Relaxed point defects in Mg2Al2Te2Se3 (P-3m1)

Each is one defect in a periodic cell, named by the atoms that it adds and removes. Nearby atoms may have rearranged, and its site needn't be the most stable one. Unless it was free, the lattice is the bulk crystal's, which may come from another functional.

One interstitial Mg atom (Al14Mg15Se21Te14, charge +2), relaxed in r2SCAN+rVV10:
64
Lattice="8.0758 6.9938 0 -2.0189 10.4907 0 0 0 16.5649" pbc="T T T"
Se -0.001 0.008 0.27
Mg 0.01 2.605 1.395
Mg 5.809 5.709 1.395
Mg 0.233 9.171 1.395
Mg 3.988 9.384 1.509
Mg 6.027 12.75 1.509
Mg 2.094 12.834 1.508
Mg 2.018 5.826 1.604
Se 4 4.61 2.944
Se -0.024 4.719 2.945
Se 2.084 8.148 2.946
Mg -2.014 10.488 2.908
Se 4.038 11.655 2.952
Se 5.964 8.212 3.057
Se 0.099 11.709 3.062
Se 6.062 15.04 3.059
Al 0.022 4.646 5.254
Al 4.056 4.668 5.253
Al 2.018 8.151 5.255
Al 4.05 11.651 5.262
Al 6.012 8.192 5.393
Al 0.074 11.683 5.396
Al 6.07 15.081 5.394
Te 2.028 5.824 6.5
Te 6.051 5.825 6.546
Te 0.012 2.342 6.55
Te 0.017 9.315 6.553
Te 3.981 9.342 6.569
Te 6.075 12.754 6.568
Te 2.077 12.863 6.572
Te -0.002 4.642 10.109
Te 4.049 4.687 10.11
Te 1.984 8.169 10.107
Te 6.054 8.16 10.127
Te -0.016 11.658 10.13
Te 4.028 11.66 10.075
Te 6.046 15.167 10.131
Al 2.004 5.836 11.328
Al 4.011 9.335 11.319
Al 2.013 12.838 11.323
Al 6.044 12.818 11.319
Al -0.016 2.332 11.392
Al 6.049 5.843 11.393
Al -0.022 9.336 11.393
Se 2.013 5.831 13.634
Se 3.984 9.335 13.625
Se 6.065 12.784 13.625
Se 2.041 12.863 13.63
Se -0.013 2.294 13.71
Se 6.091 5.853 13.712
Se -0.043 9.356 13.712
Mg 0.02 4.655 14.916
Mg 4.031 4.696 14.919
Mg 1.989 8.145 14.915
Mg 5.963 8.201 14.946
Mg 4.033 11.66 14.892
Mg 6.063 15.064 14.948
Mg 0.066 11.716 14.951
Se 2.065 3.509 16.563
Se -0.022 6.946 16.561
Se 3.997 7.029 16.562
Se 2.026 10.527 16.555
Se 6.014 10.48 16.553
Se 4.063 13.965 16.555

One interstitial Mg atom (Al14Mg15Se21Te14, charge +1, atomic moments summing to 0.3 μB), relaxed in r2SCAN+rVV10:
64
Lattice="8.0758 6.9938 0 -2.0189 10.4907 0 0 0 16.5649" pbc="T T T"
Se 4.015 7.005 -0.002
Se 0.005 0.014 0.224
Mg 0.015 2.526 1.43
Mg 5.877 5.721 1.445
Mg 0.173 9.194 1.444
Mg 3.964 9.371 1.523
Mg 6.054 12.719 1.512
Mg 2.105 12.847 1.518
Mg 2.023 5.821 1.615
Se 4.015 4.625 2.945
Se -0.002 4.677 2.937
Se 4.044 11.651 2.92
Se 2.055 8.143 2.953
Se 5.943 8.196 3
Se 0.124 11.688 3.005
Se 6.056 15.003 2.966
Mg -2.014 10.472 3.18
Al 4.052 11.68 5.236
Al 4.026 4.64 5.262
Al -0.025 4.695 5.254
Al 6.119 8.114 5.349
Al 2.041 8.172 5.271
Al 6.053 15.369 5.31
Al -0.058 11.606 5.354
Te 2.011 5.833 6.495
Te 4.052 9.35 6.494
Te 2.015 12.81 6.501
Te 6.04 12.91 6.455
Te -0.005 2.396 6.569
Te 5.952 5.816 6.617
Te 0.08 9.309 6.624
Te -0.003 4.649 10.103
Te 4.046 4.673 10.11
Te 2.001 8.167 10.111
Te 6.051 8.163 10.115
Te -0.01 11.659 10.115
Te 4.029 11.66 10.073
Te 6.05 15.163 10.118
Al 2.007 5.832 11.338
Al 4.02 9.339 11.336
Al 2.013 12.83 11.337
Al 6.043 12.819 11.329
Al -0.013 2.332 11.376
Al 6.051 5.841 11.378
Al -0.017 9.336 11.378
Se 2.019 5.826 13.641
Se 4.015 9.321 13.641
Se 2.023 12.837 13.642
Se 6.067 12.8 13.634
Se -0.01 2.299 13.69
Se 6.089 5.84 13.692
Se -0.029 9.345 13.693
Mg 0.018 4.651 14.938
Mg 4.039 4.679 14.941
Mg 2.002 8.146 14.94
Mg 4.035 11.654 14.91
Mg 6.008 8.168 14.987
Mg 0.027 11.688 14.989
Mg 6.07 15.097 14.978
Se 6.032 10.474 16.548
Se 4.053 13.971 16.54
Se 2.052 3.502 16.563
Se -0.004 6.957 16.555
Se 2.02 10.505 16.551

One interstitial Al atom (Al15Mg14Se21Te14, charge +3), loosely relaxed in r2SCAN+rVV10:
64
Lattice="8.0758 6.9938 0 -2.0189 10.4907 0 0 0 16.5649" pbc="T T T"
Se -0.037 6.936 0.001
Se 8.068 7.005 0.318
Mg 0.021 2.699 1.379
Mg 5.719 5.667 1.382
Mg 0.314 9.117 1.4
Mg 3.998 9.399 1.476
Mg 2.103 12.819 1.472
Mg 6.01 12.752 1.478
Mg 2.018 5.829 1.611
Al 8.073 6.996 2.683
Se 4.039 11.655 2.943
Se 3.966 4.557 2.961
Se -0.051 4.769 2.962
Se 2.152 8.145 2.969
Se 6.064 8.127 3.127
Se -0.027 11.645 3.127
Se 6.092 15.182 3.125
Al 0.015 4.662 5.276
Al 4.048 4.657 5.275
Al 2.038 8.15 5.284
Al 4.053 11.653 5.259
Al 6.054 8.158 5.493
Al 0.025 11.656 5.492
Al 6.078 15.135 5.49
Te 2.026 5.824 6.514
Te 0.006 2.375 6.613
Te 6.028 5.799 6.612
Te 0.049 9.298 6.624
Te 4.003 9.354 6.565
Te 2.074 12.844 6.561
Te 6.063 12.767 6.564
Te 4.025 11.661 10.039
Te 0.003 4.634 10.097
Te 4.05 4.697 10.102
Te 1.973 8.169 10.101
Te 6.058 8.16 10.139
Te -0.017 11.656 10.142
Te 6.047 15.169 10.137
Al 2.001 5.836 11.31
Al 4.002 9.343 11.288
Al 2.024 12.844 11.292
Al 6.042 12.806 11.286
Al -0.014 2.336 11.399
Al 6.047 5.842 11.4
Al -0.023 9.334 11.401
Se 2.01 5.83 13.622
Se 3.927 9.351 13.599
Se 6.074 12.724 13.598
Se 2.089 12.901 13.603
Se -0.008 2.275 13.726
Se 6.108 5.87 13.728
Se -0.063 9.363 13.729
Mg 0.04 4.643 14.886
Mg 4.032 4.723 14.888
Mg 1.964 8.132 14.888
Mg 5.894 8.246 14.871
Mg 4.032 11.655 14.871
Mg 0.141 11.758 14.87
Mg 6.061 14.979 14.868
Se 2.083 3.503 16.563
Se 3.987 7.044 16.562
Se 2.013 10.541 16.556
Se 6.006 10.466 16.552
Se 4.083 13.969 16.554

One interstitial Al atom (Al15Mg14Se21Te14, charge +2, atomic moments summing to 0.3 μB), relaxed in r2SCAN+rVV10:
64
Lattice="8.0758 6.9938 0 -2.0189 10.4907 0 0 0 16.5649" pbc="T T T"
Se -0.001 0.016 0.406
Mg 0.017 2.597 1.406
Mg 5.807 5.702 1.418
Mg 0.231 9.17 1.417
Mg 3.975 9.393 1.491
Mg 6.036 12.728 1.481
Mg 2.11 12.839 1.484
Mg 2.019 5.827 1.617
Se 3.991 4.594 2.947
Se -0.025 4.712 2.944
Se 4.044 11.662 2.92
Se 2.094 8.153 2.951
Se 5.993 8.159 3.04
Se 0.057 11.656 3.045
Se 6.06 15.079 3.02
Al 6.056 17.47 3.043
Al 4.053 11.666 5.242
Al 4.03 4.633 5.267
Al -0.017 4.692 5.265
Al 2.055 8.168 5.272
Al 6.141 8.106 5.397
Al -0.071 11.604 5.403
Al 6.061 15.307 5.371
Te 2.017 5.832 6.495
Te 4.061 9.342 6.503
Te 2.02 12.805 6.505
Te 6.043 12.869 6.488
Te -0.001 2.401 6.601
Te 5.985 5.799 6.618
Te 0.066 9.296 6.622
Te 4.031 11.659 10.046
Te 0.004 4.636 10.105
Te 4.055 4.689 10.111
Te 1.98 8.169 10.112
Te 6.062 8.162 10.131
Te -0.015 11.656 10.136
Te 6.047 15.171 10.135
Al 2.006 5.834 11.328
Al 4.012 9.342 11.303
Al 2.023 12.836 11.307
Al 6.043 12.811 11.297
Al -0.011 2.331 11.4
Al 6.052 5.846 11.4
Al -0.023 9.337 11.402
Se 2.016 5.829 13.637
Se 3.963 9.34 13.613
Se 6.073 12.75 13.607
Se 2.063 12.877 13.616
Se -0.008 2.277 13.724
Se 6.108 5.859 13.724
Se -0.054 9.36 13.726
Mg 0.031 4.643 14.915
Mg 4.039 4.705 14.919
Mg 1.981 8.141 14.915
Mg 5.932 8.215 14.928
Mg 0.102 11.736 14.93
Mg 4.034 11.656 14.886
Mg 6.067 15.012 14.917
Se 2.016 10.525 16.546
Se 6.021 10.464 16.545
Se 4.073 13.975 16.541
Se 2.067 3.5 16.562
Se -0.023 6.948 16.561
Se 4.003 7.024 16.561

Se in place of one Mg atom (Al14Mg13Se22Te14, charge +2), relaxed in r2SCAN+rVV10:
63
Lattice="8.0758 6.9938 0 -2.0189 10.4907 0 0 0 16.5649" pbc="T T T"
Se 4.036 6.946 0.006
Se -0.031 6.991 0.004
Se 2.035 10.51 0.003
Se -0.007 0.147 0.093
Se 1.883 3.401 0.088
Se 6.172 10.406 0.077
Se 0.005 2.314 1.555
Mg 2.053 5.848 1.579
Mg 6.038 5.78 1.586
Mg 0.013 9.275 1.581
Mg 3.987 9.316 1.577
Mg 2.078 12.813 1.585
Mg 6.037 12.852 1.587
Se 4.038 4.645 2.911
Se 0.013 4.686 2.926
Se 2.01 8.145 2.929
Se 6.023 8.139 2.93
Se 0.042 11.635 2.935
Se 4.056 11.631 2.91
Se 6.057 15.156 2.915
Al 4.047 4.656 5.22
Al 2.027 8.151 5.237
Al 4.048 11.651 5.221
Al 6.066 15.152 5.224
Al 0.013 4.655 5.263
Al 6.07 8.158 5.266
Al -0.005 11.658 5.271
Te -0.002 2.336 6.504
Te 2.032 5.824 6.486
Te 6.057 5.819 6.475
Te 0.004 9.319 6.479
Te 4.037 9.326 6.478
Te 2.024 12.825 6.473
Te 6.057 12.824 6.472
Te 0.014 4.656 10.091
Te 4.039 4.674 10.111
Te 2.017 8.153 10.149
Te 6.039 8.169 10.1
Te -0.011 11.632 10.101
Te 4.007 11.638 10.097
Te 6.066 15.127 10.104
Al -0.012 2.328 11.337
Al 6.073 5.836 11.323
Al 1.987 12.831 11.327
Al 6.04 12.785 11.312
Al 2.008 5.819 11.378
Al -0.017 9.318 11.375
Al 4.029 9.327 11.38
Se 0.004 2.322 13.643
Se 6.229 5.868 13.637
Se 6.011 12.636 13.626
Se 1.905 12.925 13.643
Se 2.047 5.816 13.696
Se -0.015 9.284 13.694
Se 4.019 9.329 13.698
Mg 4.223 4.803 14.847
Mg 6.102 14.896 14.845
Mg 0.024 4.641 14.946
Mg 6.055 8.18 14.948
Mg -0.02 11.622 14.947
Mg 3.826 11.713 14.865
Mg 2.017 8.144 15.011
Se 4.051 13.986 16.515

Se in place of one Mg atom (Al14Mg13Se22Te14, charge -2), loosely relaxed in r2SCAN+rVV10:
63
Lattice="8.0758 6.9938 0 -2.0189 10.4907 0 0 0 16.5649" pbc="T T T"
Mg 3.977 9.401 1.445
Mg 2.06 12.882 1.432
Mg 6.091 5.786 1.508
Mg -0.071 9.272 1.524
Mg 1.994 5.689 1.585
Mg 6.185 12.65 1.575
Se 1.978 8.055 2.816
Se 6.035 14.993 2.821
Se 0.052 4.534 2.934
Se 4.064 4.603 2.885
Se 4.083 11.669 2.865
Se 5.485 7.937 3.056
Se 0.688 11.347 3.099
Se 0.072 1.022 3.28
Al 2.035 8.324 5.112
Al 6.065 15.312 5.107
Al -0.004 4.837 5.18
Al 4.05 4.756 5.184
Al 6.269 8.276 5.214
Al -0.249 11.781 5.199
Al 3.996 11.771 5.173
Te 2.041 6 6.409
Te -0.018 9.418 6.443
Te 4.046 9.452 6.41
Te 1.959 12.931 6.44
Te 6.012 12.975 6.399
Te 6.086 5.925 6.453
Te -0.025 2.601 6.68
Te 2.01 8.179 10.037
Te 4.038 11.676 10.043
Te -0.006 4.691 10.098
Te 4.029 4.681 10.053
Te 6.052 8.177 10.065
Te -0.012 11.68 10.073
Te 6.049 15.176 10.067
Al 6.035 5.848 11.333
Al 2.015 5.863 11.329
Al -0.006 9.342 11.334
Al 4.018 9.345 11.315
Al 2.017 12.837 11.322
Al 6.036 12.853 11.338
Al -0.017 2.353 11.352
Se -0.012 2.322 13.645
Se 2.003 5.818 13.612
Se 6.043 5.838 13.616
Se 0.008 9.335 13.618
Se 4.043 9.303 13.599
Se 2.01 12.799 13.605
Se 6.077 12.828 13.62
Mg 4.034 4.647 14.999
Mg 2.027 8.133 14.981
Mg 4.055 11.643 14.977
Mg 6.057 15.152 15.003
Mg 0.001 4.609 15.071
Mg 6.077 8.158 15.093
Mg -0.047 11.671 15.077
Se 2.131 3.526 16.486
Se 0.03 6.93 16.517
Se 4.052 7.01 16.515
Se 1.986 10.472 16.489
Se 5.943 10.518 16.482
Se 4.039 13.981 16.496
Se 6.062 17.34 16.493

Se in place of one Mg atom (Al14Mg13Se22Te14, charge +1, atomic moments summing to 0.7 μB), relaxed in r2SCAN+rVV10:
63
Lattice="8.0758 6.9938 0 -2.0189 10.4907 0 0 0 16.5649" pbc="T T T"
Se 1.951 10.503 0.008
Se -0.015 0.147 0.095
Se 1.89 3.405 0.097
Mg 3.995 9.364 1.528
Mg 6.027 12.822 1.531
Se 0.091 2.267 1.574
Mg 2.047 5.815 1.579
Mg 6.043 5.806 1.584
Mg 0.033 9.271 1.607
Mg 2.091 12.805 1.593
Se 4.052 4.634 2.92
Se 0.007 4.654 2.895
Se 2.053 8.105 2.919
Se 6.042 8.167 2.893
Se 4.084 11.644 2.922
Se 6.07 15.142 2.916
Se 0.275 11.505 3.067
Al 0.033 4.631 5.221
Al 4.06 4.633 5.224
Al 2.034 8.13 5.224
Al 6.088 8.149 5.218
Al 4.051 11.65 5.225
Al 6.092 15.139 5.222
Al 0.083 11.61 5.347
Te 0.022 2.313 6.473
Te 2.039 5.798 6.474
Te 6.076 5.817 6.457
Te 0.028 9.265 6.533
Te 4.049 9.309 6.458
Te 2.077 12.834 6.549
Te 6.082 12.8 6.458
Te 0.013 4.653 10.078
Te 4.032 4.673 10.15
Te 1.992 8.132 10.114
Te 6.045 8.172 10.081
Te 4 11.645 10.078
Te -0.013 11.656 10.127
Te 6.048 15.165 10.073
Al 6.067 5.855 11.343
Al 4.007 9.316 11.332
Al 6.039 12.815 11.27
Al -0.031 2.342 11.354
Al 1.99 5.82 11.398
Al -0.022 9.319 11.362
Al 2.003 12.826 11.373
Se 3.969 9.297 13.629
Se 6.005 12.711 13.567
Se -0.004 2.338 13.659
Se 2.004 5.785 13.71
Se 6.2 5.921 13.651
Se -0.033 9.297 13.675
Se 1.975 12.891 13.686
Mg 4.205 4.801 14.867
Mg 3.94 11.642 14.943
Mg 6.07 14.943 14.866
Mg -0.077 4.645 14.992
Mg 1.993 8.14 15.003
Mg 6.01 8.264 14.994
Mg -0.014 11.634 14.971
Se 5.846 10.585 16.47
Se 4.022 14.071 16.535
Se -0.055 6.992 16.559
Se 3.995 6.966 16.563

Se in place of one Mg atom (Al14Mg13Se22Te14, charge -1, atomic moments summing to 0.6 μB), relaxed in r2SCAN+rVV10:
63
Lattice="8.0758 6.9938 0 -2.0189 10.4907 0 0 0 16.5649" pbc="T T T"
Mg 0.049 9.219 1.436
Mg 2.162 12.916 1.4
Mg 2.072 5.699 1.531
Mg 6.114 5.838 1.509
Mg 4.023 9.373 1.46
Mg 6.13 12.761 1.503
Se 4.107 4.655 2.91
Se 2.041 8.031 2.859
Se 4.133 11.657 2.898
Se 6.076 15.146 2.882
Se 0.405 1.604 2.961
Se 0.03 4.647 2.993
Se 5.827 8.145 3.045
Se 0.778 11.338 2.971
Al 1.861 8.24 5.145
Al -0.322 11.773 5.054
Al 3.922 4.738 5.2
Al 3.87 11.753 5.184
Al 5.924 15.218 5.176
Al -0.13 4.748 5.283
Al 5.878 8.255 5.354
Te -0.172 9.44 6.385
Te 1.785 12.9 6.401
Te 1.907 5.939 6.47
Te 5.931 5.877 6.493
Te 3.815 9.44 6.479
Te 5.884 12.92 6.465
Te -0.193 2.452 6.622
Te 0.001 4.663 10.093
Te 4.036 4.659 10.077
Te 2.013 8.155 10.058
Te 6.063 8.154 10.072
Te -0.002 11.664 10.082
Te 4.043 11.663 10.062
Te 6.056 15.16 10.073
Al 2.017 5.837 11.342
Al 6.043 5.83 11.343
Al -0.001 9.329 11.332
Al 4.033 9.325 11.31
Al 2.022 12.819 11.339
Al 6.052 12.835 11.337
Al -0.008 2.332 11.356
Se 2.027 5.808 13.631
Se 6.068 5.833 13.631
Se 0.045 9.324 13.619
Se 4.097 9.285 13.594
Se 2.054 12.786 13.625
Se 6.116 12.819 13.623
Se 0.029 2.308 13.654
Mg 2.081 8.139 14.943
Mg 4.06 4.637 14.979
Mg 4.109 11.616 14.958
Mg 6.094 15.154 14.962
Mg 0.029 4.587 15.066
Mg 6.123 8.161 15.08
Mg 0.003 11.656 15.065
Se 2.182 3.517 16.512
Se 0.067 6.902 16.546
Se -1.96 10.322 16.508
Se 2.054 10.428 16.466
Se 5.989 10.521 16.505
Se 4.105 13.981 16.52
Se 4.106 7.008 16.553

Se in place of one Al atom (Al13Mg14Se22Te14, charge +1), relaxed in r2SCAN+rVV10:
63
Lattice="8.0758 6.9938 0 -2.0189 10.4907 0 0 0 16.5649" pbc="T T T"
Se -0.002 7.034 0.01
Se 4.005 6.971 0.008
Se 2.053 10.474 0.006
Mg 0.001 2.327 1.567
Mg 2.008 5.835 1.599
Mg 6.049 5.812 1.579
Mg 0.01 9.33 1.6
Mg 4.039 9.315 1.6
Mg 2.034 12.821 1.578
Mg 6.046 12.835 1.579
Se -0.009 4.658 2.893
Se 4.031 4.658 2.907
Se 6.062 8.149 2.897
Se 2.02 8.159 2.927
Se 0.005 11.662 2.899
Se 4.043 11.653 2.909
Se 6.057 15.159 2.91
Al 0.003 4.656 5.195
Al 4.039 4.655 5.207
Al 2.025 8.153 5.225
Al 6.067 8.153 5.199
Al 0.009 11.654 5.2
Al 4.049 11.655 5.21
Al 6.063 15.156 5.21
Te 0.002 2.332 6.455
Te 2.01 5.817 6.465
Te 6.049 5.828 6.462
Te -0.001 9.329 6.464
Te 4.047 9.324 6.461
Te 2.02 12.82 6.459
Te 6.065 12.826 6.458
Te 0.016 4.765 9.987
Te 2.001 8.12 10.045
Te 5.949 8.121 9.981
Te 0.14 11.598 9.986
Te 4.05 4.644 10.072
Te 4.069 11.646 10.074
Te 6.049 15.168 10.066
Al 2.035 5.812 11.346
Al 6.042 5.826 11.335
Al 0.008 9.309 11.33
Al 4.002 9.316 11.331
Al 2.053 12.816 11.345
Al 6.064 12.844 11.342
Se -0.011 2.322 11.488
Se 2.01 5.812 13.64
Se 6.068 5.854 13.631
Se -0.009 9.343 13.628
Se 4.041 9.321 13.628
Se 2.005 12.829 13.64
Se 6.073 12.811 13.638
Se -0.013 2.335 13.802
Mg 4.045 4.666 14.994
Mg 2.013 8.163 14.985
Mg 4.039 11.659 14.989
Mg 6.055 15.156 14.988
Mg 0 4.784 15.101
Mg 5.941 8.102 15.094
Mg 0.105 11.595 15.089
Se -0.001 0.015 16.534
Se 2.005 3.483 16.538
Se 6.066 10.483 16.537
Se 4.041 13.991 16.546

Te in place of one Mg atom (Al14Mg13Se21Te15, charge +1, atomic moments summing to 0.6 μB), relaxed in r2SCAN+rVV10:
63
Lattice="8.0758 6.9938 0 -2.0189 10.4907 0 0 0 16.5649" pbc="T T T"
Se 8.065 7.025 0.047
Se 2.007 3.466 0.051
Mg 2.084 5.827 1.546
Mg 3.949 9.391 1.503
Mg 6.014 12.873 1.503
Mg 6.03 5.787 1.555
Mg 0.034 9.25 1.586
Mg 2.128 12.816 1.575
Te 0.058 2.294 1.678
Se 4.05 4.628 2.93
Se 0.003 4.785 2.941
Se 2.052 8.09 2.92
Se 5.926 8.135 2.932
Se 4.129 11.653 2.921
Se 6.058 15.178 2.925
Se 0.406 11.441 3.09
Al 4.054 4.648 5.233
Al 2.023 8.149 5.224
Al 4.044 11.67 5.223
Al 6.079 15.155 5.229
Al 0.03 4.669 5.268
Al 6.06 8.156 5.259
Al 0.1 11.609 5.347
Te 0.024 2.321 6.447
Te 2.045 5.826 6.496
Te 6.066 5.828 6.479
Te 0.014 9.272 6.545
Te 4.031 9.335 6.47
Te 6.068 12.822 6.479
Te 2.073 12.849 6.558
Te 0.004 4.658 10.083
Te 4.032 4.685 10.123
Te 1.995 8.147 10.093
Te 6.049 8.176 10.082
Te -0.015 11.668 10.115
Te 4.008 11.657 10.069
Te 6.044 15.168 10.072
Al 6.058 5.856 11.337
Al -0.021 9.328 11.343
Al 4.008 9.327 11.315
Al 2.006 12.836 11.346
Al 6.037 12.827 11.28
Al -0.029 2.347 11.362
Al 1.994 5.833 11.369
Se 6.144 5.903 13.643
Se 3.976 9.315 13.613
Se 6.008 12.766 13.577
Se -0.009 2.344 13.671
Se 1.999 5.81 13.678
Se -0.027 9.313 13.652
Se 1.97 12.887 13.655
Mg 4.142 4.77 14.893
Mg 3.942 11.662 14.91
Mg 6.066 15.023 14.891
Mg -0.069 4.671 14.972
Mg 1.996 8.156 14.975
Mg 6.003 8.244 14.978
Mg -0.009 11.641 14.961
Se 5.833 10.599 16.456
Se 4.024 14.058 16.53
Se -0.032 6.978 16.553
Se 4.016 6.996 16.555
Se 1.945 10.503 16.558

Mg in place of one Se atom (Al14Mg15Se20Te14, charge +2), loosely relaxed in r2SCAN+rVV10:
63
Lattice="8.0758 6.9938 0 -2.0189 10.4907 0 0 0 16.5649" pbc="T T T"
Se -0.005 7.09 0.01
Se 2.139 10.43 0.043
Se 3.946 6.927 0.058
Mg 0.003 2.389 1.542
Mg 6.038 12.874 1.598
Mg 5.939 5.745 1.654
Mg 1.976 5.832 1.682
Mg 0.121 9.285 1.673
Mg 4.061 9.331 1.714
Mg 2.058 12.818 1.656
Se 6.106 8.123 2.844
Se -0.014 11.647 2.84
Se -0.042 4.677 2.9
Se 4.072 11.672 2.92
Se 6.061 15.215 2.852
Se 3.967 4.62 2.954
Se 2.071 8.135 2.982
Al 0.006 4.669 5.215
Al 6.074 8.148 5.169
Al 0.011 11.649 5.164
Al 4.06 11.658 5.234
Al 6.066 15.161 5.176
Al 4.027 4.645 5.265
Al 2.034 8.149 5.292
Te 0.007 2.324 6.414
Te 6.062 5.829 6.435
Te -0.014 9.341 6.446
Te 2.004 5.814 6.506
Te 4.076 9.325 6.459
Te 2.013 12.793 6.458
Te 6.067 12.847 6.455
Te 4.008 4.63 10.041
Te 2.048 8.117 10.026
Te 6.09 8.184 10.021
Te -0.021 11.677 10.031
Te 6.062 15.132 10.05
Te 4.033 11.641 10.069
Te -0.014 4.572 10.158
Al 6.011 5.842 11.185
Al 0.043 9.338 11.188
Al 1.993 5.809 11.308
Al 4.061 9.289 11.273
Al 1.992 12.789 11.286
Al 6.048 12.814 11.304
Al -0.006 2.293 11.579
Se 6.055 5.9 13.542
Se -0.005 9.384 13.545
Mg 0.001 0.465 13.579
Se 1.992 5.817 13.629
Se 3.987 9.336 13.601
Se 6.099 12.776 13.622
Se 2.031 12.899 13.612
Mg 4.056 11.682 14.926
Mg 3.99 4.682 15.02
Mg 2.02 8.128 15.002
Mg 6.038 15.033 15.016
Mg 0.015 4.826 15.119
Mg 5.663 8.228 15.269
Mg 0.395 11.707 15.271
Se 0.005 0.204 16.22
Se 1.979 3.517 16.509
Se 6.104 10.528 16.489
Se 4.013 14.033 16.544

Mg in place of one Se atom (Al14Mg15Se20Te14, charge +4), loosely relaxed in r2SCAN+rVV10:
63
Lattice="8.0758 6.9938 0 -2.0189 10.4907 0 0 0 16.5649" pbc="T T T"
Se 6.097 10.429 0.034
Se 1.984 10.484 0.038
Se 4.058 14.044 0.041
Se 1.97 3.43 0.055
Se 4.076 6.961 0.063
Se -0.03 7.06 0.059
Mg 2.018 5.834 1.731
Mg 4.136 9.352 1.715
Mg 1.98 12.71 1.714
Mg 5.984 12.898 1.72
Mg -0.005 2.591 1.875
Mg 5.814 5.671 1.888
Mg 0.232 9.174 1.882
Se 6.14 8.104 2.895
Se -0.088 11.58 2.895
Se 6.046 15.24 2.911
Se 3.878 4.51 3.04
Se -0.045 4.846 3.036
Se 2.212 8.104 3.045
Se 4.038 11.657 2.972
Al 6.077 8.136 5.234
Al -0.012 11.628 5.233
Al 6.06 15.156 5.247
Al 4.042 11.646 5.294
Al 4.015 4.622 5.358
Al -0.004 4.686 5.356
Al 2.057 8.142 5.364
Te 0.002 2.314 6.489
Te 6.055 5.821 6.498
Te -0.007 9.319 6.503
Te 4.094 9.32 6.528
Te 1.987 12.762 6.524
Te 6.027 12.854 6.531
Te 2.02 5.819 6.596
Te -0.001 4.74 10.028
Te 3.979 4.651 10.043
Te 2.068 8.137 10.042
Te 4.033 11.667 10.014
Te 6.081 8.17 10.184
Te -0.014 11.642 10.185
Te 6.036 15.186 10.193
Al 0.006 2.517 11.314
Al 5.898 5.777 11.331
Al 0.126 9.243 11.327
Al 4.022 9.38 11.315
Al 2.052 12.823 11.318
Al 6.015 12.804 11.318
Al 2.004 5.84 11.38
Mg -0.002 0.026 12.866
Se 3.766 9.41 13.612
Se 6.107 12.555 13.617
Se 2.247 13.016 13.616
Se 0.039 2.348 13.69
Se 2.015 5.829 13.693
Se 6.053 5.882 13.714
Se -0.029 9.316 13.711
Mg 5.658 8.396 14.947
Mg 0.418 11.863 14.932
Mg 6.022 14.71 14.939
Mg 4.042 11.646 15.096
Mg 0.057 4.729 15.173
Mg 3.94 4.674 15.186
Mg 2.04 8.071 15.176

Mg in place of one Se atom (Al14Mg15Se20Te14, charge -2), relaxed in r2SCAN+rVV10:
63
Lattice="8.0758 6.9938 0 -2.0189 10.4907 0 0 0 16.5649" pbc="T T T"
Se 3.982 6.969 0.041
Se 2.093 10.507 0.039
Se 6.062 10.511 0.021
Se 2.038 3.498 0.06
Se 0.012 7.142 0.089
Se 6.04 17.451 0.134
Mg 6.097 12.867 1.528
Mg 0.017 2.317 1.586
Mg 6.072 5.775 1.605
Mg 1.962 5.85 1.577
Mg -0.007 9.3 1.628
Mg 4.04 9.342 1.619
Mg 2.061 12.818 1.571
Se -0.002 4.649 2.928
Se 4.012 4.655 2.916
Se 6.053 8.144 2.933
Se 0.033 11.646 2.948
Se 4.087 11.673 2.919
Se 2.038 8.155 2.979
Se 6.047 15.132 2.988
Al 0.018 4.661 5.232
Al 4.057 4.652 5.223
Al 6.051 8.143 5.239
Al 4.048 11.65 5.222
Al 2.026 8.136 5.279
Al 0.034 11.632 5.251
Al 6.055 15.124 5.29
Te 0.009 2.318 6.459
Te 2.033 5.8 6.515
Te 6.045 5.826 6.515
Te 0.008 9.312 6.522
Te 4.029 9.328 6.495
Te 2.04 12.828 6.497
Te 6.063 12.772 6.508
Te 5.888 8.248 9.795
Te 0.101 11.776 9.832
Te 5.995 14.985 9.776
Te 0.06 4.752 9.92
Te 4.009 11.661 10.154
Te 4.188 4.845 10.283
Te 1.806 8.265 10.278
Al -0.065 2.319 11.173
Al 6.116 12.807 11.245
Al 2.008 5.867 11.318
Al 6.702 6.237 11.339
Al 3.962 9.274 11.291
Al -0.647 9.696 11.322
Al 1.972 12.946 11.284
Mg 0.012 0.787 13.377
Se 4.041 9.238 13.642
Se 6.195 12.693 13.589
Se 1.998 12.842 13.635
Se 1.856 5.646 13.663
Se 6.12 5.925 13.675
Se -0.027 9.433 13.657
Mg 0.002 3.74 14.472
Mg 4.001 4.683 14.939
Mg 4.066 11.646 14.874
Mg 1.963 8.05 14.958
Mg 6.114 15.075 15.002
Mg 5.915 8.192 15.29
Mg 0.164 11.707 15.277
Se 4.059 13.999 16.535
